Relaxed surfaces of Mg3RuO6 (R-3)

Miller indices refer to the conventional cell with roughly a = 8.7 Å, c = 10.2 Å. A slab's termination, or an adsorbate's site, needn't be the most stable one. Unless it was free, the lattice is the bulk crystal's, which may come from another functional.

A (10-11) slab (12 Mg, 24 O and 4 Ru atoms, net moment 7.7 μB), relaxed in RPBE with the first 20 atoms held:
40
Lattice="6.1045 0 0 -0.1369 6.1029 0 0 0 25.9617" pbc="T T F"
O 3.257 1.029 10.36
Mg 5.504 1.307 10.407
O 4.601 3.319 10.401
Ru 2.778 2.841 10.828
Mg 0.052 4.376 11.249
O 0.956 2.363 11.255
O 2.3 4.654 11.296
O 5.297 0.067 12.043
Mg 3.225 0.125 12.371
O 3.215 2.373 12.65
O -0.052 4 13.311
Mg 1.183 2.359 13.509
O 1.557 0.294 13.574
Ru 5.694 5.823 13.879
Mg 4.236 3.184 14.249
O 3.863 5.248 14.183
O 5.472 1.543 14.446
O 2.205 3.17 15.107
Mg 2.195 5.418 15.386
O 0.123 5.476 15.714
O 0.848 0.69 6.612
O 5.985 4.117 7.178
Mg 1.012 2.574 7.636
Ru 5.747 5.921 7.754
O 3.964 5.517 7.897
Mg 4.383 3.34 8.322
O 5.508 1.692 8.427
O 2.431 3.354 8.768
Mg 2.495 5.456 9.409
O 0.418 5.665 9.428
O 3.099 0.87 16.406
Mg 5.322 1.062 16.537
O 4.274 3.27 16.627
O 0.689 2.368 17.105
Ru 2.526 2.699 17.055
Mg 5.972 4.324 17.357
O 2.006 4.505 17.629
O 5.026 5.873 18.137
Mg 3.121 6.063 18.224
O 2.874 1.979 18.666

A (10-11) slab (12 Mg, 24 O and 4 Ru atoms, net moment 7.7 μB), relaxed in RPBE with the first 28 atoms held:
40
Lattice="6.1045 0 0 -0.1369 6.1029 0 0 0 25.9617" pbc="T T F"
O 0.848 0.69 5.362
O 5.985 4.117 5.928
Mg 1.012 2.574 6.386
Ru 5.747 5.921 6.504
O 3.964 5.517 6.647
Mg 4.383 3.34 7.072
O 5.508 1.692 7.177
O 2.431 3.354 7.518
Mg 2.495 5.456 8.159
O 0.418 5.665 8.178
O 3.257 1.029 9.11
Mg 5.504 1.307 9.157
O 4.601 3.319 9.151
Ru 2.778 2.841 9.578
O 0.956 2.363 10.005
Mg 0.052 4.376 9.999
O 2.3 4.654 10.046
O 5.297 0.067 10.793
Mg 3.225 0.125 11.121
O 3.215 2.373 11.4
O -0.052 4 12.061
O 1.557 0.294 12.324
Mg 1.183 2.359 12.259
Ru 5.694 5.823 12.629
O 3.863 5.248 12.933
Mg 4.236 3.184 12.999
O 5.472 1.543 13.196
O 2.205 3.17 13.857
Mg 2.176 5.371 14.054
O 0.133 5.415 14.417
O 3.057 0.823 15.135
Mg 5.296 1.044 15.27
O 4.273 3.209 15.382
O 0.685 2.321 15.833
Ru 2.516 2.644 15.811
Mg 5.971 4.285 16.086
O 1.995 4.438 16.406
O 5.02 5.84 16.838
Mg 3.111 6.005 16.947
O 2.87 1.916 17.416

A (10-11) slab (12 Mg, 24 O and 4 Ru atoms, net moment 8 μB), relaxed in RPBE with the first 27 atoms held:
40
Lattice="6.1045 0 0 -0.1369 6.1029 0 0 0 25.9617" pbc="T T F"
O 2.874 1.979 6.046
Mg 3.121 6.063 6.487
O 5.026 5.873 6.574
O 2.006 4.505 7.083
Mg 5.972 4.324 7.355
O 0.689 2.368 7.607
Ru 2.526 2.699 7.656
O 4.274 3.27 8.085
Mg 5.322 1.062 8.175
O 3.099 0.87 8.306
O 0.123 5.476 8.998
Mg 2.195 5.418 9.326
O 2.205 3.17 9.605
O 5.472 1.543 10.266
Mg 4.236 3.184 10.463
O 3.863 5.248 10.528
Ru 5.694 5.823 10.833
O 1.557 0.294 11.138
Mg 1.183 2.359 11.203
O -0.052 4 11.4
O 3.215 2.373 12.061
Mg 3.225 0.125 12.34
O 5.297 0.067 12.668
O 2.3 4.654 13.416
O 0.956 2.363 13.457
Mg 0.052 4.376 13.463
Ru 2.778 2.841 13.884
Mg 5.419 1.438 14.196
O 3.31 1.02 14.376
O 4.614 3.455 14.358
Mg 2.55 5.441 15.299
O 0.478 5.643 15.304
O 2.447 3.343 15.941
O 5.53 1.691 16.223
Mg 4.395 3.34 16.405
O 3.979 5.539 16.834
Ru 5.761 5.931 16.92
Mg 1.011 2.579 17.053
O 5.991 4.127 17.528
O 0.83 0.702 18.088

A (10-11) slab with H added as an adsorbate (1 H, 12 Mg, 24 O and 4 Ru atoms, net moment 8.7 μB), relaxed in RPBE with the first 28 atoms held:
41
Lattice="6.1045 0 0 -0.1369 6.1029 0 0 0 25.9617" pbc="T T F"
O 0.848 0.69 5.362
O 5.985 4.117 5.928
Mg 1.012 2.574 6.386
Ru 5.747 5.921 6.504
O 3.964 5.517 6.647
Mg 4.383 3.34 7.072
O 5.508 1.692 7.177
O 2.431 3.354 7.518
Mg 2.495 5.456 8.159
O 0.418 5.665 8.178
O 3.257 1.029 9.11
Mg 5.504 1.307 9.157
O 4.601 3.319 9.151
Ru 2.778 2.841 9.578
O 0.956 2.363 10.005
Mg 0.052 4.376 9.999
O 2.3 4.654 10.046
O 5.297 0.067 10.793
Mg 3.225 0.125 11.121
O 3.215 2.373 11.4
O -0.052 4 12.061
O 1.557 0.294 12.324
Mg 1.183 2.359 12.259
Ru 5.694 5.823 12.629
O 3.863 5.248 12.933
Mg 4.236 3.184 12.999
O 5.472 1.543 13.196
O 2.205 3.17 13.857
Mg 2.163 5.358 14.06
O 0.111 5.464 14.484
O 3.204 0.744 15.153
Mg 5.291 1.08 15.175
O 4.327 3.172 15.404
Ru 2.558 2.586 15.813
O 0.722 2.208 15.877
Mg -0.051 4.171 16.008
O 1.979 4.411 16.445
Mg 3.071 5.967 16.932
O 5.055 5.702 17.074
O 2.905 1.852 17.456
H 5.667 0.005 17.812

A (12-32) slab (30 Mg, 60 O and 10 Ru atoms, net moment 19.9 μB), relaxed in r2SCAN with the first 36 atoms held:
100
Lattice="8.3554 0 0 -0.203 10.4364 0 0 0 26.5801" pbc="T T F"
Mg 7.062 7.709 11.275
Mg 4.456 5.893 11.535
Mg 2.437 0.264 11.876
O 3.894 3.869 12.013
O 3.64 9.047 12.021
O 0.426 6.625 12.109
O 0.631 1.385 12.227
O 6.285 0.731 12.362
O 6.248 6.067 12.446
Mg 5.263 2.453 12.596
Ru 7.848 5.048 12.63
Ru 7.746 10.266 12.63
Mg 2.078 7.643 12.664
O 1.092 4.029 12.815
O 1.055 9.364 12.898
O 6.71 8.711 13.034
O 3.7 1.048 13.239
O 6.914 3.47 13.151
O 3.446 6.227 13.248
Mg 4.903 9.832 13.385
Mg 2.884 4.202 13.725
Mg 0.278 2.386 13.985
Mg 6.412 7.193 14.325
O 8.072 0.361 14.462
O 7.818 5.54 14.471
O 4.604 3.118 14.559
O 4.605 8.314 14.676
O 1.904 7.661 14.812
O 2.071 2.56 14.895
Mg 0.882 9.382 15.046
Ru 3.67 1.541 15.08
Mg 6.255 4.136 15.114
Ru 3.569 6.759 15.08
O 5.27 0.522 15.264
O 5.233 5.857 15.348
O 2.532 5.204 15.483
O 7.323 1.143 6.018
O 0.098 6.981 6.053
O 1.156 2.519 6.586
Ru -0.012 1.377 7.317
Ru 7.902 6.572 7.569
O 6.416 7.704 7.564
O 1.346 0.247 7.779
O 6.67 5.269 7.854
O 0.88 5.425 8.039
Mg 1.735 3.654 8.106
Mg 5.496 9.307 8.091
O 3.822 8.038 8.325
O 7.23 0.141 8.419
O 3.486 2.667 8.364
Mg 5.093 6.501 8.596
O 8.152 2.615 8.681
Mg 3.047 0.767 8.958
O 0.026 7.44 9.172
Mg 0.257 9.452 9.174
Mg 6.64 3.885 9.438
O 4.513 10.23 9.486
O 4.839 4.898 9.694
O 2.134 4.224 9.962
O 2.032 9.6 10.007
Ru 3.82 3.308 10.145
Mg 1.125 5.922 10.171
Ru 3.616 8.528 10.157
Mg 6.317 0.62 10.281
O 5.335 7.552 10.335
O 5.562 2.458 10.37
O 2.7 1.791 10.634
O 7.954 4.524 10.724
O 2.752 6.941 10.709
O 7.56 9.651 10.801
Mg 1.053 2.985 11.103
O 2.562 10.388 15.612
Mg 0.77 6.136 15.748
O 7.601 2.665 15.792
O 7.807 7.81 15.979
Mg 6.981 0.762 16.096
Mg 4.34 9.309 16.348
Mg 2.386 3.778 16.913
O 3.629 2.07 16.964
O 3.65 7.374 16.962
O 6.234 9.463 16.993
O 6.291 4.261 17.151
O 0.605 4.681 17.236
O 0.822 9.522 17.301
Mg 5.018 5.881 17.422
Mg 2.342 0.622 17.512
Ru 7.844 3.1 17.664
O 0.99 2.105 17.787
Ru 7.677 8.364 17.797
Mg 4.997 3.028 17.948
O 6.462 1.657 18.019
O 3.779 4.513 18.139
Mg 2.352 8.326 18.079
O 6.573 6.894 18.229
O 3.617 9.883 18.269
O 0.749 7.275 18.539
Mg 5.536 10.346 18.609
Mg 8.031 5.646 18.67
O 7.228 9.362 19.195
O 7.558 3.82 19.288

A (3-2-12) slab (30 Mg, 60 O and 10 Ru atoms, net moment 20 μB), relaxed in r2SCAN with the first 34 atoms held:
100
Lattice="8.3554 0 0 0.203 10.4364 0 0 0 26.8609" pbc="T T F"
Mg 0.684 6.622 11.398
O 2.31 0.647 11.735
O 2.477 5.827 11.874
O 7.116 2.678 12.109
O 4.046 3.745 12.077
O 7.32 7.779 12.129
O 4.3 8.984 12.111
O 5.011 0.999 12.302
O 8.03 5.13 12.3
O 5.01 6.335 12.283
O 8.284 10.369 12.335
O 1.498 8.287 12.537
O 1.461 3.031 12.676
Mg 3.29 7.492 13.013
Mg 5.309 2.735 13.283
Mg 1.288 1.02 13.432
Ru 8.152 3.592 13.43
Mg 6.661 6.165 13.429
Ru 8.254 8.811 13.43
Mg 2.64 4.45 13.578
Mg 4.862 10.13 13.847
O 6.488 4.154 14.185
O 6.654 9.335 14.324
O 8.224 7.252 14.526
O 2.94 0.849 14.578
O 8.275 2.055 14.561
O 2.938 6.186 14.559
O 0.832 9.843 14.732
O 3.903 3.44 14.784
O 0.834 4.506 14.752
O 3.852 8.637 14.75
O 5.473 1.357 14.987
O 5.639 6.538 15.126
Mg 7.265 0.562 15.463
O 7.506 6.324 7.285
O 6.962 0.903 7.418
O 1.151 1.532 7.385
O 7.755 3.619 7.365
O 0.386 8.827 7.359
O 1.85 6.456 7.925
Ru 8 2.146 8.16
Ru 0.243 7.355 8.226
Mg 7.193 9.834 8.719
Mg 1.46 4.676 8.806
Mg 2.012 0.732 8.914
Mg 6.318 6.07 8.985
Mg 2.967 7.689 9.148
O 7.009 7.915 9.185
Mg 4.828 3.029 9.429
O 6.663 2.287 9.515
O 0.125 0.345 9.586
O 0.805 2.941 9.594
O 3.186 4.273 9.609
O 8.295 5.62 9.628
O 3.076 9.559 9.629
O 3.603 1.613 9.745
O 4.563 6.858 9.752
O 1.131 7.872 9.866
O 5.741 4.605 10.099
O 5.869 10.024 10.175
Mg 7.554 3.959 10.616
Ru 3.971 0.084 10.983
Mg 2.424 2.729 10.998
Ru 4.126 5.311 11.015
Mg 5.747 8.084 10.978
Mg 1.28 9.615 10.956
Mg 6.904 0.963 11.128
Mg 1.045 6.221 15.733
Ru 3.824 1.874 15.846
Mg 5.525 4.456 15.863
Ru 3.979 7.101 15.878
Mg 6.872 8.006 15.905
Mg 2.405 9.537 15.883
Mg 0.395 3.225 16.245
O 2.284 7.597 16.686
O 2.208 2.579 16.762
O 7.021 9.749 16.994
O 3.386 0.327 17.109
O 4.347 5.572 17.116
O 8.01 1.565 17.233
O 5.077 8.062 17.232
O 4.763 2.912 17.252
O 7.144 4.244 17.267
O 1.286 4.898 17.346
O 7.825 6.839 17.275
Mg 3.121 4.156 17.432
O 1.144 9.706 17.676
Mg 5.185 9.933 17.713
Mg 1.632 1.115 17.876
Mg 5.938 6.453 17.947
Mg 6.489 2.509 18.054
Mg 0.959 7.787 18.142
Ru 7.909 10.266 18.635
Ru 8.305 5.039 18.701
O 6.099 0.728 18.935
O 0.988 6.282 19.443
O 0.194 3.566 19.496
O 6.798 5.652 19.476
O 7.766 8.794 19.501
O 0.444 0.86 19.576

A (11-20) slab (18 Mg, 36 O and 6 Ru atoms, net moment 12 μB), relaxed in r2SCAN with the first 22 atoms held:
60
Lattice="5.9795 0 0 -0.2836 8.3506 0 0 0 27.1684" pbc="T T F"
O 0.382 5.23 11.402
O 3.434 0.949 11.488
Mg 4.415 2.635 12.005
Mg 1.423 1.54 12.067
O 2.404 3.226 12.583
O 5.172 7.296 12.669
Mg 3.146 7.579 12.854
O 2.362 5.759 13.233
O 5.626 1.653 13.282
Mg 0.183 5.522 13.387
O 4.639 4.206 13.524
O 1.802 0.184 13.561
Ru 0 0 14.175
Ru 2.848 4.175 14.175
O 1.057 4.145 14.825
O 3.894 8.167 14.788
Mg 5.513 2.829 14.962
O 3.334 2.591 15.116
O 0.07 6.697 15.067
Mg 2.55 0.771 15.495
O 0.524 1.055 15.68
O 3.292 5.124 15.766
O 3.113 5.005 7.426
Mg 1.417 5.661 8.065
Mg 4.005 6.575 8.165
O 5.402 3.029 8.433
O 2.184 7.41 8.362
Mg 3.37 3.43 8.581
O 5.626 5.82 8.893
O 2.451 1.653 8.951
O 4.795 0.021 9.094
Mg 0.301 1.331 9.225
O 1.702 4.248 9.461
Ru 2.966 0.104 9.843
Ru -0.114 4.105 9.904
O 4.074 4.041 10.517
O 1.181 0.017 10.567
O 3.249 6.793 10.741
Mg 5.409 6.997 10.677
O 0.158 2.486 10.858
Mg 2.434 4.992 11.269
Mg 4.363 6.663 16.134
Mg 1.233 5.657 16.327
O 2.48 7.391 16.886
O 5.298 3.195 17.035
Mg 3.265 3.433 17.125
O 2.492 1.592 17.478
O 5.541 5.988 17.59
Mg 0.414 1.566 17.693
O 1.658 4.488 17.836
O 4.774 0.478 18.419
Ru 2.724 8.323 18.403
Ru 5.776 4.242 18.641
O 4.027 4.237 19.093
O 1.107 8.349 19.177
Mg 5.399 7.084 19.259
O 0.478 2.813 19.379
Mg 2.356 5.276 19.496
O 3.368 6.926 19.548
O 0.414 5.463 19.989

A (10-14) slab (30 Mg, 60 O and 10 Ru atoms, net moment 20 μB), relaxed in r2SCAN:
100
Lattice="8.556 0 0 0 10.4384 0 0 0 26.8893" pbc="T T F"
O 4.744 4.35 6.94
O 3.334 0.672 7.345
Mg 3.822 2.665 7.443
O 2.671 6.126 7.768
O 8.029 4.439 7.888
O 5.379 6.837 7.899
O 5.458 1.785 8.057
Ru 4.245 5.457 8.269
Mg 6.662 3.249 8.453
Ru 4.473 0.246 8.634
Mg 7.227 6.089 8.636
Mg 1.212 4.589 8.732
O 5.972 9.718 8.762
O 3.047 3.736 8.869
Mg 2.201 7.529 9.244
O 3.456 9.119 9.276
O 5.685 4.806 9.389
O 0.596 6.332 9.435
O 0.375 0.935 9.54
Mg 5.067 7.947 9.797
Mg 7.756 9.683 9.875
O 3.724 6.433 10.03
O 7.026 7.715 9.969
O 4.015 0.978 10.217
O 6.947 2.664 10.331
O 0.92 8.753 10.306
O 0.93 3.584 10.483
Mg 2.96 2.971 10.809
Mg 2.337 10.114 10.755
Ru 0.05 2.006 10.944
Ru 8.536 7.174 11.062
Mg 6.138 4.352 11.239
Mg 5.706 1.288 11.433
O 7.453 0.35 11.514
O 1.801 1.41 11.64
O 7.632 5.581 11.719
O 4.785 2.946 11.777
O 4.81 8.168 11.868
Mg 3.5 6.292 12.03
O 1.518 6.655 12.053
Mg 0.781 4.657 12.333
O 2.735 4.313 12.445
O 8.269 2.686 12.63
O 2.635 9.515 12.634
O 5.155 5.357 12.735
O 7.953 8.05 12.656
O 5.168 0.166 12.994
Mg 6.591 6.639 13.324
Mg 7.233 9.849 13.305
Ru 4.278 3.75 13.445
Ru 4.278 8.969 13.445
Mg 1.965 0.861 13.565
Mg 1.323 8.09 13.585
O 3.388 7.334 13.895
O 3.401 2.143 14.154
O 0.603 9.889 14.234
O 0.287 4.815 14.259
O 5.921 8.424 14.255
O 5.821 3.188 14.445
Mg 7.775 2.844 14.556
O 7.038 0.846 14.836
Mg 5.056 1.209 14.859
O 3.746 9.771 15.021
O 3.771 4.555 15.112
O 0.924 1.919 15.17
O 6.755 6.09 15.25
O 1.103 7.15 15.375
Mg 2.85 6.213 15.456
Mg 2.418 3.148 15.65
Ru 0.02 0.326 15.827
Ru 8.506 5.494 15.945
Mg 5.596 4.53 16.08
Mg 6.219 7.825 16.135
O 7.626 3.916 16.407
O 1.609 4.837 16.558
O 7.636 9.186 16.583
O 4.541 6.522 16.672
O 4.832 1.067 16.859
O 1.53 10.224 16.92
Mg 0.8 8.256 17.014
Mg 3.489 9.992 17.093
O 8.181 6.566 17.349
O 7.96 1.169 17.454
O 2.871 2.695 17.5
O 5.1 8.819 17.613
Mg 6.355 10.41 17.646
O 5.509 3.765 18.02
O 2.584 8.22 18.127
Mg 7.344 2.912 18.158
Mg 1.329 1.412 18.254
Ru 4.083 7.254 18.255
Mg 1.894 4.251 18.437
Ru 4.311 2.044 18.62
O 3.098 5.716 18.832
O 3.177 0.664 18.99
O 0.527 3.061 19.001
O 5.885 1.374 19.121
Mg 4.734 4.836 19.446
O 5.222 6.828 19.545
O 3.812 3.15 19.949

A (21-31) slab (24 Mg, 48 O and 8 Ru atoms, net moment 16 μB), relaxed in r2SCAN with the first 30 atoms held:
80
Lattice="5.9795 0 0 -0.4255 13.2363 0 0 0 24.9927" pbc="T T F"
Ru 2.848 1.186 10.514
Mg 4.131 8.332 10.662
Mg 2.124 10.774 10.664
Mg 5.088 12.893 10.825
O 0.099 10.983 10.931
O 2.909 12.619 10.893
O 1.057 0.947 11.12
O 1.518 5.509 11.343
O 2.12 8.704 11.401
O 5.343 6.99 11.554
Ru 5.696 5.137 11.864
O 0.07 3.284 12.174
O 3.292 1.57 12.327
O 3.894 4.765 12.385
O 4.355 9.328 12.608
O 2.078 10.891 12.835
O 4.888 12.528 12.797
Mg -0.101 10.617 12.903
Mg 1.281 1.942 13.066
Mg 2.862 12.736 13.064
Ru 2.564 9.088 13.213
Mg 4.273 2.998 13.361
Mg 2.266 5.44 13.363
Mg 5.23 7.559 13.524
O 0.241 5.649 13.63
O 3.051 7.285 13.592
O 0.773 8.849 13.819
O 1.66 0.175 14.042
O 2.262 3.371 14.1
O 5.484 1.656 14.252
O 4.313 6.669 7.078
O 1.995 8.114 7.284
O 4.959 9.77 7.374
Mg -0.031 7.912 7.492
O 0.885 5.856 7.591
O 3.202 4.466 7.822
Ru 2.664 6.362 7.768
Mg 2.994 9.671 7.879
O 0.069 2.667 7.985
Mg 5.253 4.546 8.029
Mg 2.032 2.858 8.07
O 2.811 0.978 8.239
Mg 4.854 1.055 8.243
Mg 1.248 12.697 8.382
O 1.496 10.807 8.552
O 5.325 12.48 8.703
Ru 5.568 10.418 9.09
O -0.082 8.507 9.418
O 2.909 6.733 9.52
O 3.773 10.046 9.678
O 2.223 3.002 10.02
O 5.149 4.606 10.003
O 4.69 1.465 10.103
Mg 0.172 2.755 10.271
Mg 3.145 4.693 10.488
Mg 1.076 7.335 10.591
Ru 5.412 13.038 14.604
O -0.187 11.175 14.894
O 3.583 12.639 15.046
O 3.04 9.447 15.055
O 4.489 3.906 15.241
Mg 0.045 5.158 15.51
O 2.079 5.516 15.474
Mg 2.868 7.333 15.728
O 4.966 6.905 15.788
Mg 1.183 10.025 15.824
Mg 2.367 0.158 16.009
Ru 2.664 3.705 16.02
Mg 4.085 10.818 16.018
Mg 5.287 2.197 16.121
O 0.323 0.37 16.33
O 3.213 1.928 16.354
O 0.903 3.38 16.434
O 1.097 8.073 16.448
O 2.306 11.533 16.71
O 5.485 9.835 17.129
Ru 5.437 8.011 17.287
O 3.284 4.439 17.406
O 3.671 8.09 17.452
O -0.091 7.323 18.734

A (01-12) slab (18 Mg, 36 O and 6 Ru atoms, net moment 12 μB), relaxed in r2SCAN with the first 24 atoms held:
60
Lattice="5.9795 0 0 0 8.556 0 0 0 26.9895" pbc="T T F"
Mg 0.041 5.066 11.192
Mg 1.139 2.108 11.385
O 2.22 5.219 11.429
O 5.343 0.893 11.498
O 5.907 3.385 12.367
O 3.051 7.615 12.436
Mg 4.131 2.17 12.48
Mg 5.23 7.768 12.674
O 5.03 5.784 12.965
O 2.12 1.591 13.071
Mg 3.004 5.598 13.249
O 3.753 3.665 13.837
Ru 2.564 0 14.02
Ru 5.554 4.278 14.02
O 0.773 7.906 13.99
O 4.355 0.65 14.051
O 1.376 4.891 14.204
Mg 2.124 2.958 14.792
O 3.009 6.965 14.969
O 0.099 2.772 15.075
Mg 5.879 0.788 15.367
O 2.078 0.941 15.604
Mg 0.997 6.386 15.561
O 5.201 5.171 15.674
O 5.349 5.071 7.395
Mg 0.934 6.034 7.627
O 0.032 7.628 8.221
O 3.104 3.213 8.373
Mg 4.317 6.353 8.515
Mg 5.24 3.551 8.557
O 2.394 5.909 8.786
O 5.186 1.607 8.892
Mg 3.21 1.375 9.314
O 3.857 8.014 9.584
Ru 5.705 0.062 9.76
O 0.868 3.716 9.803
Ru 2.684 4.234 9.856
O 1.526 0.649 9.972
O 4.451 4.897 9.975
Mg 2.265 7.261 10.608
O 0.224 7.084 10.846
O 3.09 2.661 10.877
O 5.658 7.647 16.525
O 2.884 3.332 16.664
Mg 3.884 6.365 16.666
Mg 5.099 3.468 16.797
O 4.884 1.518 17.194
O 1.995 5.903 17.246
Mg 2.871 1.241 17.408
O 0.686 3.709 18.096
Ru 5.492 8.507 18.147
O 4.222 4.906 18.226
O 3.642 8.003 18.218
O 1.233 0.571 18.362
Ru 2.472 4.083 18.356
Mg 1.984 7.166 18.812
Mg 5.902 5.226 19.138
O 3.034 2.685 19.189
O 0.015 7.128 19.334
O 1.929 5.249 19.685

A (10-11) slab (12 Mg, 24 O and 4 Ru atoms, net moment 8 μB), relaxed in r2SCAN with the first 15 atoms held:
40
Lattice="5.9795 0 0 -0.1418 5.9778 0 0 0 25.7346" pbc="T T F"
Ru 2.706 2.771 10.758
O 0.915 2.284 11.19
Mg 0.041 4.275 11.171
O 2.22 4.551 11.234
O 5.172 0.05 11.939
Mg 3.146 0.115 12.272
O 3.15 2.295 12.549
O -0.072 3.894 13.186
O 1.518 0.277 13.449
Mg 1.139 2.294 13.376
Ru 5.554 5.687 13.746
O 3.753 5.12 14.043
Mg 4.131 3.103 14.116
O 5.343 1.503 14.305
O 2.12 3.102 14.943
O 0.839 0.672 6.646
O 5.869 4.027 7.19
Mg 0.983 2.503 7.641
Ru 5.627 5.799 7.792
O 3.868 5.388 7.858
Mg 4.282 3.272 8.275
O 5.383 1.645 8.449
O 2.362 3.27 8.756
Mg 2.478 5.319 9.375
O 0.442 5.533 9.397
O 3.242 0.979 10.263
O 4.51 3.387 10.277
Mg 5.295 1.39 10.448
Mg 2.109 5.244 15.158
O 0.104 5.308 15.522
O 3.01 0.799 16.186
Mg 5.167 1.033 16.315
O 4.198 3.145 16.383
Ru 2.46 2.587 16.841
O 0.657 2.244 16.905
Mg 5.836 4.163 17.119
O 1.937 4.364 17.411
O 4.89 5.704 17.869
Mg 3.001 5.897 17.983
O 2.846 1.894 18.435

A (12-32) slab (30 Mg, 60 O and 10 Ru atoms, net moment 20 μB), relaxed in r2SCAN with the first 44 atoms held:
100
Lattice="8.3554 0 0 -0.203 10.4364 0 0 0 27.8832" pbc="T T F"
Mg 5.263 2.453 11.458
Ru 7.848 5.048 11.492
Mg 2.078 7.643 11.526
Ru 7.746 10.266 11.492
O 1.092 4.029 11.676
O 1.055 9.364 11.76
O 6.71 8.711 11.895
O 6.914 3.47 12.013
O 3.7 1.048 12.101
O 3.446 6.227 12.109
Mg 4.903 9.832 12.246
Mg 2.884 4.202 12.587
Mg 0.278 2.386 12.847
Mg 6.412 7.193 13.187
O 8.072 0.361 13.324
O 7.818 5.54 13.333
O 4.604 3.118 13.421
O 4.605 8.314 13.538
O 1.904 7.661 13.674
O 2.071 2.56 13.757
Ru 3.67 1.541 13.942
Ru 3.569 6.759 13.942
Mg 0.882 9.382 13.907
Mg 6.255 4.136 13.976
O 5.27 0.522 14.126
O 5.233 5.857 14.209
O 2.532 5.204 14.345
O 2.534 10.4 14.462
O 7.624 2.72 14.559
O 7.675 7.978 14.551
Mg 0.726 6.325 14.696
Mg 7.062 0.695 15.036
Mg 4.253 9.315 15.296
Mg 2.234 3.686 15.637
O 3.64 2.033 15.782
O 3.691 7.291 15.774
O 0.223 10.047 15.87
O 0.428 4.807 15.988
O 6.082 4.153 16.123
O 6.045 9.489 16.207
Mg 2.078 0.628 16.425
Ru 7.746 3.252 16.391
Mg 5.06 5.875 16.357
Ru 7.645 8.47 16.391
O 4.066 2.358 7.252
Mg 3.55 0.513 7.844
O 2.798 8.958 7.835
O 7.748 2.085 8.352
O 4.897 4.667 8.493
Mg 6.615 3.636 8.593
O 4.91 10.023 8.577
O 2.184 4.033 8.711
Ru 3.791 3.194 8.813
Mg 6.615 0.697 9.127
O 5.421 7.48 9.097
Ru 3.937 8.462 9.101
O 2.63 1.501 9.241
O 5.38 2.295 9.464
Mg 0.882 2.621 9.506
Mg 1.386 5.64 9.462
O 7.985 4.604 9.561
O 2.927 6.859 9.573
O 7.695 9.647 9.717
Mg 7.128 7.72 10.245
Mg 4.503 5.715 10.32
O 3.864 3.81 10.76
O 0.442 6.707 10.825
O 3.52 9.116 10.757
Mg 2.374 0.411 10.872
O 0.617 1.415 11.085
O 6.256 6.092 11.237
O 6.306 0.715 11.275
O 1.034 2.366 16.608
O 0.881 7.425 16.646
O 6.723 1.666 16.798
Mg 4.967 2.67 17.011
O 3.617 4.401 17.127
O 6.695 6.811 17.058
O 3.273 9.708 17.123
Mg 0.01 5.798 17.638
Mg 2.634 7.802 17.563
O 7.798 3.87 18.166
O 4.211 6.659 18.31
O 7.508 8.914 18.322
Mg 6.458 0.46 18.377
O 1.96 0.786 18.419
Mg 5.751 7.877 18.421
O 4.711 1.58 18.642
Mg 0.726 2.384 18.757
Ru 3.2 5.055 18.782
O 1.716 6.038 18.787
Ru 3.346 10.324 19.07
O 4.954 9.485 19.173
O 2.227 3.494 19.306
Mg 0.522 9.882 19.29
O 2.241 8.851 19.39
O 7.948 0.996 19.531
Mg 3.79 2.568 20.04
O 4.34 4.559 20.048
O 3.275 0.723 20.632

A (11-23) slab (24 Mg, 48 O and 8 Ru atoms, net moment 16 μB), relaxed in r2SCAN with the first 31 atoms held:
80
Lattice="5.9795 0 0 0.1418 13.4961 0 0 0 24.7466" pbc="T T F"
Ru 2.564 4.261 10.382
O 4.355 4.87 10.612
O 3.009 2.454 10.792
O 5.201 0.53 10.907
Mg 0.997 1.721 11.175
O 5.03 10.088 11.168
O 3.051 11.992 11.231
O 3.753 7.803 11.341
Mg 3.004 9.823 11.38
Mg 5.23 12.065 11.505
Ru 5.554 8.329 11.705
Mg 5.879 4.594 11.906
Mg 2.124 6.835 12.031
O 1.376 8.856 12.07
Mg 3.99 1.441 12.235
O 2.078 4.666 12.179
O 0.099 6.571 12.243
O 5.765 2.632 12.504
O 1.978 0.708 12.619
O 0.773 11.788 12.798
Ru 2.564 12.397 13.029
O 4.355 13.006 13.259
O 3.009 10.59 13.439
O 5.201 8.667 13.554
O 4.888 4.728 13.815
Mg 0.997 9.857 13.822
O 2.909 6.633 13.878
O 3.611 2.443 13.988
Mg 2.862 4.463 14.027
Mg 5.088 6.705 14.152
Ru 5.412 2.969 14.352
O 2.802 10.022 6.225
O 0.305 13.251 7.422
O 0.948 8.843 7.735
Ru 2.722 9.35 7.746
O 3.036 7.562 7.999
O 5.522 5.735 8.342
O 4.353 9.724 8.344
Mg 1.084 6.983 8.545
O 4.955 1.953 8.611
O 3.024 3.779 8.633
O 3.826 13.259 8.731
Ru 5.448 0.198 8.893
Mg 2.952 1.745 8.906
Mg 5.154 3.899 8.979
Mg 6.056 9.952 9.283
O 2.146 10.305 9.302
O 1.326 0.779 9.428
Mg 2.173 12.359 9.549
Mg 4.16 6.766 9.554
O 0.133 11.978 9.64
O 5.913 7.911 9.909
O 2.136 6.063 9.971
O 0.749 3.657 10.192
Mg 6.015 12.828 14.282
Mg 1.991 1.369 14.676
O 1.308 3.383 14.825
Mg 3.881 9.564 14.844
O 2.043 12.839 14.879
O 5.901 1.159 15.002
O 5.707 10.967 15.193
O 1.885 8.918 15.314
O 0.472 6.483 15.576
Ru 2.392 7.068 15.746
O 4.167 7.739 15.968
Mg 0.617 4.667 16.132
O 2.624 5.11 16.238
O 5.119 3.304 16.427
Mg 3.161 3.282 16.492
O 2.919 1.362 16.607
Mg 4.892 1.234 16.65
O 3.65 10.653 16.682
Mg 2.811 12.723 16.665
Mg 5.86 7.807 16.903
Ru 5.496 11.19 16.972
Mg 2.022 9.685 17.223
O 4.807 12.87 17.329
O 1.274 11.693 17.414
O 1.808 7.655 17.504
O 5.928 9.597 17.756
